Relaxed structures from a DFT study of interstitial H at the perfect basal screw dislocation in AlN (P63mc)

They can include metastable forms and reference structures, such as a clean host or a free molecule. Learned potentials proposed many of the starting structures, and made any amorphous part.

The defect in the perfect supercell (Al288HN288, charge +1), relaxed in r2SCAN:
577
Lattice="16.144 -14.9349 0 16.144 14.9349 0 0 0 12.4276" pbc="T T T"
N 17.953 -13.079 0
Al 14.348 -12.463 0
N 14.355 -10.566 0
N 19.732 -10.537 0
Al 12.559 -9.973 0
Al 17.93 -9.954 0
N 12.562 -8.075 0
N 17.938 -8.066 0
N 23.315 -8.074 0
Al 8.975 -7.486 0
Al 14.354 -7.483 0
Al 19.732 -7.473 0
N 8.974 -5.585 0
N 14.355 -5.584 0
N 19.732 -5.578 0
N 25.109 -5.584 0
Al 7.184 -5.002 0
Al 12.562 -4.995 0
Al 17.939 -4.988 0
Al 23.317 -4.989 0
N 7.182 -3.099 0
N 12.561 -3.096 0
N 17.939 -3.09 0
N 23.317 -3.091 0
N 28.694 -3.097 0
Al 3.588 -2.574 0.001
Al 8.982 -2.511 0
Al 14.355 -2.503 0
Al 19.732 -2.499 0
Al 25.109 -2.503 0
N 3.587 -0.57 0
N 8.975 -0.611 0
N 14.353 -0.603 0
N 19.732 -0.6 0
N 25.111 -0.603 0
N 30.491 -0.61 0
Al 1.653 -0.034 -0.001
Al 7.193 -0.019 0
Al 12.562 -0.016 0
Al 17.939 -0.011 0
Al 23.317 -0.012 0
Al 28.692 -0.018 0
H 3.586 0.455 0.012
N 7.174 1.876 0
N 12.556 1.884 0
N 17.938 1.89 0
N 23.319 1.888 0
N 28.702 1.881 0
Al 3.588 2.541 -0.001
Al 8.974 2.472 0
Al 14.351 2.475 0
Al 19.732 2.478 0
Al 25.113 2.475 0
N 8.964 4.369 0
N 14.348 4.375 0
N 19.731 4.381 0
N 25.115 4.375 0
Al 7.174 4.964 0
Al 12.554 4.961 0
Al 17.937 4.966 0
Al 23.321 4.964 0
N 12.552 6.861 0
N 17.938 6.871 0
N 23.322 6.868 0
Al 14.345 7.448 0
Al 8.966 7.452 0
Al 19.732 7.455 0
N 14.344 9.35 0
N 19.731 9.37 0
Al 12.549 9.937 0
Al 17.93 9.935 0
N 17.939 11.86 0
Al 14.34 12.423 0
N 4.477 1.855 1.54
N 15.251 -13.058 1.552
Al 17.039 -12.463 1.559
N 11.663 -10.563 1.553
N 17.046 -10.569 1.55
Al 15.248 -9.972 1.554
Al 20.633 -9.954 1.561
N 9.871 -8.073 1.554
N 15.252 -8.075 1.554
N 20.628 -8.066 1.555
Al 11.665 -7.485 1.554
Al 17.042 -7.476 1.555
Al 22.423 -7.476 1.554
N 6.28 -5.577 1.555
N 11.665 -5.585 1.554
N 17.044 -5.58 1.554
N 22.421 -5.58 1.553
Al 9.873 -4.999 1.554
Al 15.25 -4.991 1.554
Al 20.628 -4.988 1.554
Al 26.005 -4.994 1.554
N 4.485 -3.076 1.552
N 9.871 -3.098 1.554
N 15.25 -3.092 1.554
N 20.628 -3.09 1.554
N 26.005 -3.095 1.554
Al 6.299 -2.524 1.557
Al 11.667 -2.507 1.554
Al 17.043 -2.5 1.554
Al 22.421 -2.5 1.554
Al 27.797 -2.508 1.554
N 0.878 -0.62 1.569
N 6.303 -0.621 1.561
N 11.664 -0.607 1.554
N 17.043 -0.601 1.554
N 22.422 -0.601 1.554
N 27.801 -0.607 1.554
Al 9.876 -0.019 1.554
Al 15.25 -0.013 1.554
Al 20.628 -0.01 1.554
Al 26.006 -0.015 1.554
Al 31.363 -0.021 1.564
N 9.865 1.88 1.554
N 15.247 1.887 1.554
N 20.629 1.89 1.553
N 26.011 1.885 1.553
Al 6.285 2.472 1.552
Al 11.661 2.472 1.554
Al 17.041 2.477 1.553
Al 22.422 2.477 1.553
Al 27.803 2.472 1.554
N 6.272 4.366 1.553
N 11.656 4.372 1.554
N 17.04 4.379 1.553
N 22.423 4.379 1.553
Al 9.864 4.962 1.554
Al 15.245 4.963 1.554
Al 20.629 4.966 1.553
Al 26.013 4.961 1.554
N 9.861 6.86 1.553
N 15.245 6.865 1.554
N 20.629 6.872 1.552
Al 11.655 7.45 1.554
Al 17.037 7.451 1.554
Al 22.426 7.451 1.554
N 11.654 9.349 1.554
N 17.038 9.358 1.552
Al 15.237 9.933 1.554
Al 20.633 9.935 1.558
N 15.24 11.835 1.554
Al 17.026 12.412 1.566
Al 4.556 -0.035 1.673
N 17.939 -13.06 3.106
Al 14.349 -12.463 3.109
N 14.355 -10.566 3.106
N 19.733 -10.569 3.103
Al 12.559 -9.974 3.107
Al 17.938 -9.971 3.107
N 12.562 -8.075 3.107
N 17.94 -8.075 3.106
N 23.315 -8.075 3.106
Al 8.975 -7.487 3.107
Al 14.354 -7.483 3.107
Al 19.731 -7.476 3.109
N 8.975 -5.586 3.107
N 14.355 -5.585 3.107
N 19.732 -5.58 3.108
N 25.109 -5.584 3.107
Al 7.184 -5.003 3.111
Al 12.562 -4.996 3.107
Al 17.939 -4.988 3.108
Al 23.317 -4.99 3.108
N 7.181 -3.1 3.111
N 12.561 -3.096 3.107
N 17.939 -3.09 3.107
N 23.316 -3.092 3.107
N 28.694 -3.098 3.107
Al 3.582 -2.524 3.123
Al 8.98 -2.513 3.11
Al 14.355 -2.503 3.107
Al 19.732 -2.499 3.107
Al 25.109 -2.504 3.107
N 3.582 -0.621 3.128
N 8.98 -0.612 3.11
N 14.353 -0.604 3.107
N 19.732 -0.6 3.107
N 25.111 -0.604 3.107
N 30.485 -0.612 3.113
Al 1.785 -0.02 3.118
Al 7.201 -0.021 3.122
Al 12.561 -0.016 3.108
Al 17.939 -0.011 3.107
Al 23.317 -0.012 3.107
Al 28.691 -0.018 3.11
N 7.172 1.876 3.105
N 12.556 1.883 3.107
N 17.938 1.89 3.107
N 23.319 1.888 3.107
N 28.702 1.881 3.107
Al 3.583 2.472 3.111
Al 8.972 2.472 3.107
Al 14.35 2.474 3.107
Al 19.732 2.478 3.107
Al 25.113 2.474 3.107
N 8.965 4.369 3.106
N 14.348 4.375 3.107
N 19.732 4.38 3.106
N 25.115 4.375 3.107
Al 7.174 4.963 3.108
Al 12.554 4.961 3.107
Al 17.937 4.965 3.107
Al 23.322 4.963 3.107
N 12.552 6.861 3.107
N 17.937 6.868 3.106
N 23.322 6.865 3.106
Al 14.345 7.448 3.108
Al 8.966 7.452 3.107
Al 19.732 7.451 3.108
N 14.345 9.349 3.108
N 19.732 9.357 3.107
Al 12.549 9.937 3.108
Al 17.933 9.932 3.111
N 17.935 11.836 3.11
Al 14.34 12.422 3.111
N 15.248 -13.056 4.66
Al 17.038 -12.464 4.663
N 11.663 -10.563 4.66
N 17.044 -10.567 4.659
Al 15.249 -9.973 4.661
Al 20.629 -9.972 4.661
N 9.871 -8.074 4.661
N 15.251 -8.075 4.66
N 20.627 -8.075 4.66
Al 11.665 -7.486 4.661
Al 17.043 -7.481 4.661
Al 22.42 -7.481 4.66
N 6.281 -5.586 4.662
N 11.666 -5.586 4.661
N 17.044 -5.583 4.66
N 22.42 -5.583 4.66
Al 9.873 -4.999 4.662
Al 15.251 -4.993 4.661
Al 20.628 -4.989 4.661
Al 26.005 -4.995 4.661
N 4.489 -3.102 4.663
N 9.872 -3.099 4.662
N 15.25 -3.094 4.66
N 20.628 -3.091 4.661
N 26.005 -3.095 4.661
Al 6.285 -2.515 4.664
Al 11.667 -2.508 4.661
Al 17.043 -2.501 4.661
Al 22.42 -2.501 4.661
Al 27.797 -2.508 4.661
N 0.892 -0.612 4.662
N 6.279 -0.612 4.661
N 11.665 -0.607 4.661
N 17.043 -0.601 4.66
N 22.421 -0.601 4.66
N 27.799 -0.608 4.662
Al 4.488 -0.022 4.681
Al 9.876 -0.019 4.663
Al 15.25 -0.013 4.66
Al 20.628 -0.011 4.66
Al 26.005 -0.016 4.661
Al 31.383 -0.02 4.663
N 4.484 1.875 4.658
N 9.865 1.88 4.66
N 15.247 1.887 4.66
N 20.628 1.89 4.66
N 26.01 1.884 4.66
Al 6.28 2.471 4.662
Al 11.661 2.472 4.661
Al 17.041 2.476 4.66
Al 22.422 2.476 4.66
Al 27.803 2.472 4.661
N 6.276 4.368 4.66
N 11.656 4.372 4.66
N 17.04 4.377 4.66
N 22.424 4.377 4.66
Al 9.864 4.961 4.661
Al 15.245 4.962 4.661
Al 20.629 4.963 4.66
Al 26.013 4.961 4.661
N 9.861 6.86 4.66
N 15.244 6.862 4.661
N 20.63 6.866 4.66
Al 11.655 7.449 4.661
Al 17.037 7.448 4.661
Al 22.426 7.447 4.661
N 11.654 9.349 4.661
N 17.037 9.35 4.661
Al 15.241 9.934 4.662
Al 20.633 9.931 4.664
N 15.243 11.836 4.661
Al 17.033 12.421 4.665
N 17.939 -13.058 6.214
Al 14.349 -12.464 6.214
N 14.354 -10.565 6.214
N 19.732 -10.567 6.214
Al 12.559 -9.974 6.214
Al 17.938 -9.972 6.214
N 12.561 -8.075 6.214
N 17.939 -8.075 6.214
N 23.315 -8.075 6.214
Al 8.974 -7.487 6.214
Al 14.354 -7.484 6.214
Al 19.732 -7.481 6.214
N 8.974 -5.586 6.214
N 14.355 -5.585 6.214
N 19.732 -5.583 6.214
N 25.109 -5.585 6.214
Al 7.182 -5.001 6.214
Al 12.563 -4.996 6.214
Al 17.939 -4.99 6.214
Al 23.316 -4.992 6.214
N 7.18 -3.099 6.214
N 12.562 -3.096 6.214
N 17.939 -3.092 6.214
N 23.316 -3.093 6.214
N 28.696 -3.097 6.214
Al 3.586 -2.518 6.214
Al 8.977 -2.511 6.214
Al 14.355 -2.504 6.214
Al 19.732 -2.5 6.214
Al 25.108 -2.504 6.214
N 3.582 -0.616 6.214
N 8.973 -0.61 6.214
N 14.354 -0.604 6.214
N 19.732 -0.6 6.214
N 25.11 -0.604 6.214
N 30.49 -0.61 6.214
Al 1.788 -0.022 6.214
Al 7.183 -0.021 6.214
Al 12.562 -0.016 6.214
Al 17.939 -0.011 6.214
Al 23.317 -0.013 6.214
Al 28.695 -0.018 6.214
N 7.174 1.878 6.214
N 12.556 1.883 6.214
N 17.938 1.889 6.214
N 23.319 1.888 6.214
N 28.701 1.881 6.214
Al 3.586 2.472 6.214
Al 8.971 2.471 6.214
Al 14.35 2.474 6.214
Al 19.732 2.477 6.214
Al 25.113 2.474 6.214
N 8.966 4.369 6.214
N 14.348 4.374 6.214
N 19.732 4.378 6.214
N 25.116 4.374 6.214
Al 7.174 4.962 6.214
Al 12.554 4.961 6.214
Al 17.937 4.962 6.214
Al 23.322 4.962 6.214
N 12.552 6.861 6.214
N 17.937 6.864 6.214
N 23.323 6.862 6.214
Al 14.345 7.448 6.214
Al 19.731 7.447 6.214
Al 8.965 7.451 6.214
N 14.345 9.349 6.214
N 19.73 9.349 6.214
Al 12.55 9.937 6.214
Al 17.935 9.933 6.214
N 17.937 11.835 6.214
Al 14.342 12.424 6.214
Al 4.488 -0.022 7.748
N 15.248 -13.056 7.768
Al 17.038 -12.464 7.765
N 11.663 -10.563 7.768
N 17.044 -10.567 7.769
Al 15.249 -9.973 7.767
Al 20.629 -9.972 7.766
N 9.871 -8.074 7.768
N 15.251 -8.075 7.768
N 20.627 -8.075 7.768
Al 11.665 -7.486 7.767
Al 17.043 -7.481 7.767
Al 22.42 -7.481 7.767
N 6.281 -5.586 7.767
N 11.665 -5.586 7.767
N 17.044 -5.583 7.768
N 22.42 -5.583 7.768
Al 9.873 -4.999 7.767
Al 15.251 -4.993 7.767
Al 20.628 -4.989 7.767
Al 26.005 -4.995 7.767
N 4.489 -3.102 7.766
N 9.872 -3.099 7.766
N 15.25 -3.094 7.768
N 20.628 -3.091 7.767
N 26.005 -3.095 7.767
Al 6.284 -2.514 7.765
Al 11.667 -2.508 7.767
Al 17.043 -2.501 7.767
Al 22.42 -2.501 7.767
Al 27.797 -2.508 7.766
N 0.892 -0.612 7.766
N 6.279 -0.612 7.768
N 11.665 -0.607 7.767
N 17.043 -0.601 7.768
N 22.421 -0.601 7.768
N 27.799 -0.608 7.766
Al 9.876 -0.019 7.765
Al 15.25 -0.013 7.768
Al 20.628 -0.011 7.768
Al 26.005 -0.016 7.767
Al 31.383 -0.02 7.764
N 4.484 1.875 7.769
N 9.865 1.88 7.768
N 15.247 1.887 7.768
N 20.628 1.89 7.768
N 26.01 1.884 7.768
Al 6.28 2.471 7.766
Al 11.661 2.472 7.767
Al 17.041 2.476 7.768
Al 22.422 2.476 7.768
Al 27.803 2.472 7.767
N 6.276 4.368 7.768
N 11.656 4.372 7.768
N 17.04 4.377 7.768
N 22.424 4.377 7.768
Al 9.864 4.961 7.767
Al 15.245 4.962 7.767
Al 20.629 4.963 7.768
Al 26.013 4.961 7.767
N 9.861 6.86 7.768
N 15.244 6.862 7.767
N 20.63 6.866 7.768
Al 11.655 7.449 7.767
Al 17.037 7.448 7.767
Al 22.426 7.447 7.767
N 11.654 9.349 7.767
N 17.037 9.35 7.767
Al 15.241 9.934 7.766
Al 20.633 9.931 7.764
N 15.243 11.836 7.767
Al 17.033 12.421 7.763
N 17.939 -13.06 9.321
Al 14.349 -12.463 9.319
N 14.355 -10.566 9.322
N 19.733 -10.569 9.325
Al 12.559 -9.974 9.321
Al 17.938 -9.97 9.32
N 12.562 -8.075 9.321
N 17.94 -8.074 9.322
N 23.315 -8.075 9.322
Al 8.975 -7.487 9.321
Al 14.354 -7.483 9.321
Al 19.731 -7.476 9.319
N 8.974 -5.586 9.321
N 14.355 -5.584 9.321
N 19.732 -5.58 9.32
N 25.109 -5.584 9.321
Al 7.183 -5.002 9.317
Al 12.562 -4.996 9.321
Al 17.939 -4.988 9.32
Al 23.317 -4.99 9.32
N 7.181 -3.1 9.318
N 12.561 -3.096 9.321
N 17.939 -3.09 9.321
N 23.316 -3.092 9.321
N 28.694 -3.098 9.32
Al 3.582 -2.524 9.306
Al 8.98 -2.513 9.319
Al 14.355 -2.503 9.321
Al 19.732 -2.499 9.321
Al 25.109 -2.504 9.32
N 3.582 -0.621 9.301
N 8.98 -0.612 9.319
N 14.353 -0.604 9.321
N 19.732 -0.6 9.321
N 25.111 -0.604 9.321
N 30.485 -0.612 9.315
Al 1.784 -0.019 9.309
Al 7.2 -0.021 9.307
Al 12.561 -0.016 9.321
Al 17.939 -0.011 9.321
Al 23.317 -0.012 9.321
Al 28.691 -0.018 9.318
N 7.173 1.876 9.322
N 12.556 1.883 9.321
N 17.938 1.89 9.321
N 23.319 1.888 9.321
N 28.702 1.881 9.321
Al 3.583 2.473 9.317
Al 8.972 2.472 9.321
Al 14.35 2.474 9.321
Al 19.732 2.478 9.321
Al 25.113 2.474 9.321
N 8.965 4.369 9.322
N 14.348 4.375 9.321
N 19.732 4.38 9.322
N 25.115 4.375 9.321
Al 7.174 4.963 9.32
Al 12.554 4.961 9.321
Al 17.937 4.965 9.321
Al 23.322 4.963 9.321
N 12.552 6.861 9.321
N 17.937 6.868 9.322
N 23.322 6.865 9.322
Al 14.345 7.448 9.32
Al 8.966 7.452 9.321
Al 19.732 7.451 9.32
N 14.345 9.349 9.32
N 19.732 9.357 9.322
Al 12.549 9.937 9.32
Al 17.933 9.932 9.317
N 17.936 11.836 9.319
Al 14.34 12.422 9.317
Al 4.554 -0.033 10.758
N 15.25 -13.058 10.875
Al 17.039 -12.463 10.869
N 11.663 -10.563 10.874
N 17.046 -10.569 10.878
Al 15.248 -9.972 10.874
Al 20.633 -9.954 10.867
N 9.871 -8.073 10.874
N 15.252 -8.075 10.874
N 20.628 -8.066 10.873
Al 11.665 -7.485 10.874
Al 17.042 -7.476 10.873
Al 22.423 -7.476 10.874
N 6.28 -5.577 10.874
N 11.665 -5.585 10.874
N 17.044 -5.58 10.874
N 22.421 -5.58 10.874
Al 9.873 -4.999 10.874
Al 15.25 -4.991 10.874
Al 20.628 -4.988 10.874
Al 26.005 -4.994 10.874
N 4.485 -3.075 10.877
N 9.871 -3.098 10.874
N 15.25 -3.092 10.874
N 20.628 -3.09 10.874
N 26.005 -3.095 10.874
Al 6.298 -2.523 10.871
Al 11.667 -2.507 10.874
Al 17.043 -2.5 10.874
Al 22.421 -2.5 10.874
Al 27.797 -2.507 10.874
N 0.877 -0.62 10.858
N 6.302 -0.62 10.868
N 11.664 -0.607 10.874
N 17.043 -0.601 10.874
N 22.422 -0.601 10.874
N 27.801 -0.607 10.874
Al 9.875 -0.019 10.874
Al 15.25 -0.013 10.874
Al 20.628 -0.01 10.874
Al 26.006 -0.015 10.874
Al 31.363 -0.021 10.863
N 4.477 1.857 10.887
N 9.865 1.88 10.874
N 15.247 1.887 10.874
N 20.629 1.89 10.875
N 26.011 1.885 10.874
Al 6.285 2.473 10.876
Al 11.661 2.472 10.874
Al 17.041 2.477 10.875
Al 22.422 2.477 10.874
Al 27.803 2.472 10.874
N 6.272 4.366 10.875
N 11.656 4.372 10.874
N 17.04 4.379 10.875
N 22.423 4.379 10.875
Al 9.864 4.962 10.874
Al 15.245 4.963 10.874
Al 20.629 4.966 10.875
Al 26.013 4.962 10.874
N 9.861 6.86 10.874
N 15.245 6.865 10.874
N 20.629 6.871 10.876
Al 11.655 7.45 10.874
Al 17.037 7.451 10.874
Al 22.426 7.451 10.874
N 11.654 9.349 10.874
N 17.038 9.358 10.876
Al 15.237 9.933 10.873
Al 20.633 9.935 10.87
N 15.24 11.835 10.874
Al 17.026 12.412 10.861
